Relaxed structures from a DFT study of the reaction SiH4(g) → SiH3* + H* (dissociative adsorption) at the two atoms of one dimer (bare Si and bare Si) on clean Si(001)-2×1, strained by +3.0% in its plane

They can include metastable forms and reference structures, such as a clean host or a free molecule. Learned potentials proposed many of the starting structures, and made any amorphous part.

A slab (H36Si113), relaxed in r2SCAN+rVV10 with the first 64 atoms held:
149
Lattice="15.836 0 0 0 15.836 0 0 0 25" pbc="T T F"
H 1.98 0.826 6
H 5.939 0.826 6
H 9.898 0.826 6
H 13.857 0.826 6
H 1.98 3.134 6
H 5.939 3.134 6
H 9.898 3.134 6
H 13.857 3.134 6
H 1.98 4.785 6
H 5.939 4.785 6
H 9.898 4.785 6
H 13.857 4.785 6
H 1.98 7.093 6
H 5.939 7.093 6
H 9.898 7.093 6
H 13.857 7.093 6
H 1.98 8.743 6
H 5.939 8.743 6
H 9.898 8.743 6
H 13.857 8.743 6
H 1.98 11.052 6
H 5.939 11.052 6
H 9.898 11.052 6
H 13.857 11.052 6
H 1.98 12.703 6
H 5.939 12.703 6
H 9.898 12.703 6
H 13.857 12.703 6
H 1.98 15.011 6
H 5.939 15.011 6
H 9.898 15.011 6
H 13.857 15.011 6
Si 1.98 1.98 6.942
Si 5.939 1.98 6.942
Si 9.898 1.98 6.942
Si 13.857 1.98 6.942
Si 1.98 5.939 6.942
Si 5.939 5.939 6.942
Si 9.898 5.939 6.942
Si 13.857 5.939 6.942
Si 1.98 9.898 6.942
Si 5.939 9.898 6.942
Si 9.898 9.898 6.942
Si 13.857 9.898 6.942
Si 1.98 13.857 6.942
Si 5.939 13.857 6.942
Si 9.898 13.857 6.942
Si 13.857 13.857 6.942
Si 0 1.98 8.273
Si 3.959 1.98 8.273
Si 7.918 1.98 8.273
Si 11.877 1.98 8.273
Si 0 5.939 8.273
Si 3.959 5.939 8.273
Si 7.918 5.939 8.273
Si 11.877 5.939 8.273
Si 0 9.898 8.273
Si 3.959 9.898 8.273
Si 7.918 9.898 8.273
Si 11.877 9.898 8.273
Si 0 13.857 8.273
Si 3.959 13.857 8.273
Si 7.918 13.857 8.273
Si 11.877 13.857 8.273
Si 4.017 0 9.593
Si 7.906 0 9.602
Si 11.936 0 9.597
Si 15.821 0 9.604
Si 3.98 3.959 9.602
Si 7.872 3.96 9.608
Si 11.891 3.956 9.601
Si 15.782 3.956 9.592
Si 4.015 7.918 9.594
Si 7.892 7.918 9.598
Si 11.915 7.918 9.604
Si 15.821 7.918 9.6
Si 3.979 11.877 9.603
Si 7.87 11.877 9.607
Si 11.891 11.88 9.601
Si 15.781 11.88 9.591
Si 2.014 -0.001 10.822
Si 9.931 -0.001 10.824
Si 9.879 3.944 10.847
Si 1.951 3.956 10.817
Si 2.01 7.918 10.821
Si 9.902 7.918 10.838
Si 1.949 11.879 10.818
Si 9.878 11.891 10.845
Si 5.96 0 11.025
Si 13.882 0 11.037
Si 13.836 3.946 11.021
Si 5.917 3.961 11.04
Si 5.953 7.919 11.031
Si 13.874 7.919 11.022
Si 5.917 11.876 11.039
Si 13.836 11.892 11.02
Si 1.977 1.98 12.106
Si 9.903 1.963 12.118
Si 1.979 5.934 12.099
Si 9.858 5.938 12.118
Si 1.976 9.899 12.103
Si 9.855 9.898 12.114
Si 1.977 13.855 12.105
Si 9.903 13.87 12.118
Si 5.929 1.972 12.412
Si 13.853 1.978 12.425
Si 5.937 5.944 12.422
Si 13.879 5.928 12.389
Si 5.938 9.893 12.421
Si 13.879 9.909 12.388
Si 5.931 13.863 12.413
Si 13.854 13.858 12.426
Si 3.828 1.88 13.624
Si 11.754 1.851 13.642
Si 8.03 2.047 13.612
Si 0.126 2.078 13.623
Si 0.133 5.832 13.615
Si 8.037 5.934 13.631
Si 11.773 5.915 13.569
Si 3.829 6.035 13.616
Si 3.829 9.804 13.617
Si 8.037 9.907 13.631
Si 11.77 9.925 13.563
Si 0.128 10.004 13.623
Si 0.126 13.759 13.624
Si 8.031 13.785 13.614
Si 3.828 13.957 13.624
Si 11.753 13.982 13.643
Si 1.006 0 14.334
Si 10.821 3.896 14.288
Si 2.948 3.958 14.334
Si 0.997 7.919 14.321
Si 10.805 7.92 14.341
Si 2.945 11.88 14.334
Si 10.815 11.94 14.291
Si 8.94 15.834 14.327
Si 8.554 7.921 14.827
Si 8.611 3.971 14.882
Si 8.606 11.864 14.896
Si 3.231 0.001 14.981
Si 11.167 -0.001 15.039
Si 0.719 3.957 14.985
Si 3.218 7.92 14.96
Si 0.718 11.881 14.988
H 13.964 7.179 16.014
H 11.702 7.949 16.323
H 13.525 9.522 16.517
Si 13.13 8.122 16.795
H 13.179 7.815 18.241

A slab (H36Si113), relaxed in r2SCAN+rVV10 with the first 64 atoms held:
149
Lattice="15.836 0 0 0 15.836 0 0 0 25" pbc="T T F"
H 1.98 0.826 6
H 5.939 0.826 6
H 9.898 0.826 6
H 13.857 0.826 6
H 1.98 3.134 6
H 5.939 3.134 6
H 9.898 3.134 6
H 13.857 3.134 6
H 1.98 4.785 6
H 5.939 4.785 6
H 9.898 4.785 6
H 13.857 4.785 6
H 1.98 7.093 6
H 5.939 7.093 6
H 9.898 7.093 6
H 13.857 7.093 6
H 1.98 8.743 6
H 5.939 8.743 6
H 9.898 8.743 6
H 13.857 8.743 6
H 1.98 11.052 6
H 5.939 11.052 6
H 9.898 11.052 6
H 13.857 11.052 6
H 1.98 12.703 6
H 5.939 12.703 6
H 9.898 12.703 6
H 13.857 12.703 6
H 1.98 15.011 6
H 5.939 15.011 6
H 9.898 15.011 6
H 13.857 15.011 6
Si 1.98 1.98 6.942
Si 5.939 1.98 6.942
Si 9.898 1.98 6.942
Si 13.857 1.98 6.942
Si 1.98 5.939 6.942
Si 5.939 5.939 6.942
Si 9.898 5.939 6.942
Si 13.857 5.939 6.942
Si 1.98 9.898 6.942
Si 5.939 9.898 6.942
Si 9.898 9.898 6.942
Si 13.857 9.898 6.942
Si 1.98 13.857 6.942
Si 5.939 13.857 6.942
Si 9.898 13.857 6.942
Si 13.857 13.857 6.942
Si 0 1.98 8.273
Si 3.959 1.98 8.273
Si 7.918 1.98 8.273
Si 11.877 1.98 8.273
Si 0 5.939 8.273
Si 3.959 5.939 8.273
Si 7.918 5.939 8.273
Si 11.877 5.939 8.273
Si 0 9.898 8.273
Si 3.959 9.898 8.273
Si 7.918 9.898 8.273
Si 11.877 9.898 8.273
Si 0 13.857 8.273
Si 3.959 13.857 8.273
Si 7.918 13.857 8.273
Si 11.877 13.857 8.273
Si 4.014 0 9.6
Si 7.902 0 9.603
Si 11.937 0 9.598
Si 15.822 0 9.602
Si 3.973 3.959 9.601
Si 7.856 3.96 9.598
Si 11.891 3.961 9.604
Si 15.779 3.961 9.599
Si 4.024 7.918 9.593
Si 7.903 7.918 9.602
Si 11.938 7.918 9.593
Si 15.824 7.918 9.601
Si 3.973 11.877 9.601
Si 7.856 11.876 9.598
Si 11.891 11.875 9.604
Si 15.779 11.875 9.599
Si 2.008 0 10.828
Si 9.929 0.001 10.821
Si 1.95 3.965 10.825
Si 9.862 3.963 10.824
Si 2.019 7.918 10.814
Si 9.933 7.918 10.816
Si 1.95 11.871 10.825
Si 9.863 11.873 10.824
Si 5.962 0.001 11.036
Si 13.883 0 11.035
Si 5.91 3.963 11.035
Si 13.83 3.961 11.036
Si 5.965 7.918 11.034
Si 13.882 7.918 11.029
Si 5.91 11.873 11.035
Si 13.83 11.875 11.036
Si 1.974 1.983 12.11
Si 9.895 1.981 12.107
Si 1.988 5.943 12.1
Si 9.898 5.944 12.108
Si 1.989 9.894 12.101
Si 9.899 9.892 12.109
Si 1.974 13.853 12.109
Si 9.896 13.856 12.106
Si 5.935 1.983 12.42
Si 13.857 1.981 12.421
Si 5.924 5.941 12.423
Si 13.858 5.945 12.419
Si 5.925 9.895 12.422
Si 13.859 9.891 12.419
Si 5.935 13.853 12.42
Si 13.858 13.855 12.421
Si 3.826 1.899 13.62
Si 11.749 1.886 13.62
Si 0.124 2.088 13.628
Si 8.042 2.081 13.623
Si 8.037 5.845 13.619
Si 0.146 5.865 13.592
Si 11.75 6.044 13.628
Si 3.823 6.066 13.641
Si 3.824 9.77 13.641
Si 11.752 9.791 13.629
Si 0.147 9.971 13.592
Si 8.037 9.99 13.619
Si 0.125 13.748 13.627
Si 8.043 13.756 13.621
Si 3.826 13.937 13.619
Si 11.749 13.952 13.619
Si 0.991 0 14.332
Si 8.92 0.001 14.331
Si 2.949 3.988 14.324
Si 10.869 3.965 14.331
Si 8.914 7.917 14.339
Si 2.949 11.847 14.323
Si 10.871 11.871 14.33
Si 0.968 7.918 14.483
Si 3.213 0 14.937
Si 11.145 0.001 14.964
Si 0.721 3.987 14.962
Si 8.643 3.965 14.974
Si 11.146 7.918 15.002
Si 0.721 11.849 14.963
Si 8.646 11.871 14.969
Si 3.294 7.918 15.104
H 14.078 6.687 16.071
H 14.082 9.163 16.082
H 0.321 7.92 16.189
Si 14.662 7.922 16.625
H 14.728 7.914 18.103

A slab (H36Si113), relaxed in r2SCAN+rVV10 with the first 64 atoms held:
149
Lattice="15.836 0 0 0 15.836 0 0 0 25" pbc="T T F"
H 1.98 0.826 6
H 5.939 0.826 6
H 9.898 0.826 6
H 13.857 0.826 6
H 1.98 3.134 6
H 5.939 3.134 6
H 9.898 3.134 6
H 13.857 3.134 6
H 1.98 4.785 6
H 5.939 4.785 6
H 9.898 4.785 6
H 13.857 4.785 6
H 1.98 7.093 6
H 5.939 7.093 6
H 9.898 7.093 6
H 13.857 7.093 6
H 1.98 8.743 6
H 5.939 8.743 6
H 9.898 8.743 6
H 13.857 8.743 6
H 1.98 11.052 6
H 5.939 11.052 6
H 9.898 11.052 6
H 13.857 11.052 6
H 1.98 12.703 6
H 5.939 12.703 6
H 9.898 12.703 6
H 13.857 12.703 6
H 1.98 15.011 6
H 5.939 15.011 6
H 9.898 15.011 6
H 13.857 15.011 6
Si 1.98 1.98 6.942
Si 5.939 1.98 6.942
Si 9.898 1.98 6.942
Si 13.857 1.98 6.942
Si 1.98 5.939 6.942
Si 5.939 5.939 6.942
Si 9.898 5.939 6.942
Si 13.857 5.939 6.942
Si 1.98 9.898 6.942
Si 5.939 9.898 6.942
Si 9.898 9.898 6.942
Si 13.857 9.898 6.942
Si 1.98 13.857 6.942
Si 5.939 13.857 6.942
Si 9.898 13.857 6.942
Si 13.857 13.857 6.942
Si 0 1.98 8.273
Si 3.959 1.98 8.273
Si 7.918 1.98 8.273
Si 11.877 1.98 8.273
Si 0 5.939 8.273
Si 3.959 5.939 8.273
Si 7.918 5.939 8.273
Si 11.877 5.939 8.273
Si 0 9.898 8.273
Si 3.959 9.898 8.273
Si 7.918 9.898 8.273
Si 11.877 9.898 8.273
Si 0 13.857 8.273
Si 3.959 13.857 8.273
Si 7.918 13.857 8.273
Si 11.877 13.857 8.273
Si 4.019 0 9.597
Si 7.904 0 9.602
Si 11.934 0 9.599
Si 15.821 0 9.602
Si 3.973 3.96 9.603
Si 7.86 3.961 9.599
Si 11.892 3.959 9.603
Si 15.774 3.959 9.597
Si 4.02 7.918 9.595
Si 7.906 7.918 9.602
Si 11.941 7.918 9.595
Si 15.823 7.918 9.602
Si 3.973 11.876 9.603
Si 7.86 11.875 9.599
Si 11.891 11.877 9.603
Si 15.774 11.876 9.597
Si 2.013 0 10.821
Si 9.927 0.001 10.826
Si 1.945 3.96 10.822
Si 9.867 3.965 10.825
Si 2.015 7.918 10.819
Si 9.935 7.918 10.818
Si 1.944 11.876 10.821
Si 9.867 11.871 10.826
Si 5.965 0.001 11.035
Si 13.882 0 11.035
Si 5.912 3.96 11.035
Si 13.83 3.962 11.036
Si 5.964 7.918 11.03
Si 13.885 7.918 11.035
Si 5.912 11.876 11.035
Si 13.83 11.873 11.036
Si 1.978 1.98 12.106
Si 9.894 1.982 12.109
Si 1.98 5.94 12.106
Si 9.904 5.941 12.105
Si 1.979 9.896 12.107
Si 9.903 9.895 12.106
Si 1.978 13.856 12.105
Si 9.894 13.855 12.107
Si 5.938 1.981 12.421
Si 13.856 1.982 12.42
Si 5.938 5.943 12.419
Si 13.849 5.941 12.424
Si 5.939 9.893 12.419
Si 13.848 9.895 12.424
Si 5.937 13.856 12.42
Si 13.856 13.854 12.42
Si 3.83 1.882 13.622
Si 11.748 1.896 13.619
Si 0.127 2.079 13.624
Si 8.042 2.084 13.626
Si 0.126 5.844 13.622
Si 8.058 5.857 13.597
Si 3.832 6.041 13.623
Si 11.746 6.06 13.638
Si 3.832 9.796 13.624
Si 11.745 9.774 13.639
Si 0.125 9.992 13.623
Si 8.058 9.978 13.599
Si 0.128 13.756 13.622
Si 8.043 13.753 13.623
Si 11.747 13.94 13.618
Si 3.83 13.954 13.621
Si 1.007 0 14.332
Si 8.914 0.001 14.332
Si 2.951 3.962 14.331
Si 10.875 3.984 14.325
Si 1.01 7.918 14.338
Si 2.951 11.874 14.33
Si 10.874 11.852 14.323
Si 8.879 7.917 14.475
Si 11.137 0 14.942
Si 3.232 0 14.977
Si 0.726 3.962 14.978
Si 8.646 3.979 14.956
Si 3.239 7.918 14.99
Si 0.726 11.874 14.978
Si 8.646 11.858 14.954
Si 11.204 7.916 15.084
H 8.003 7.882 16.03
Si 8.512 8.015 17.493
H 9.267 9.275 17.587
H 9.295 6.803 17.784
H 7.228 8.064 18.232
